Relaxed crystal structures

RbAg2VS4 (I-42m), relaxed in PBE:
{"group": "I-42m", "cell": {"a": 6.671, "c": 8.936}, "sites": [["V", "2a", 0, 0, 0], ["Rb", "2b", 0, 0, 0.5], ["Ag", "4d", 0, 0.5, 0.25], ["S", "8i", 0.1854, 0.1854, 0.1451]]}

RbAg2VS4 (P-42m), relaxed in PBE:
{"group": "P-42m", "cell": {"a": 5.923, "c": 7.153}, "sites": [["V", "1a", 0, 0, 0], ["Rb", "1b", 0.5, 0.5, 0.5], ["Ag", "2e", 0.5, 0, 0], ["S", "4n", 0.2056, 0.2056, 0.1912]]}

CsTl2VS4 (Ama2), relaxed in PBE:
{"group": "Ama2", "cell": {"a": 11.294, "b": 11.51, "c": 7.716}, "sites": [["V", "4b", 0.25, 0.2241, 0], ["Tl", "4a", 0, 0, -0.0035], ["Cs", "4a", 0, 0, 0.4884], ["Tl", "4b", 0.25, 0.2469, 0.5024], ["S", "4b", 0.25, 0.0715, 0.1664], ["S", "4b", 0.25, 0.3755, 0.1635], ["S", "8c", 0.095, 0.2224, 0.8337]]}

CsPbVS4 (I222), relaxed in PBE:
{"group": "I222", "cell": {"a": 6.962, "b": 8.69, "c": 8.679}, "sites": [["V", "2a", 0, 0, 0], ["Pb", "2b", 0.5, 0, 0], ["Cs", "2c", 0, 0, 0.5], ["S", "8k", 0.1861, 0.1426, 0.1402]]}

TlPbVS4 (I222), relaxed in PBE:
{"group": "I222", "cell": {"a": 7.003, "b": 8.302, "c": 7.682}, "sites": [["V", "2a", 0, 0, 0], ["Pb", "2b", 0.5, 0, 0], ["Tl", "2c", 0, 0, 0.5], ["S", "8k", 0.1831, 0.1467, 0.1625]]}
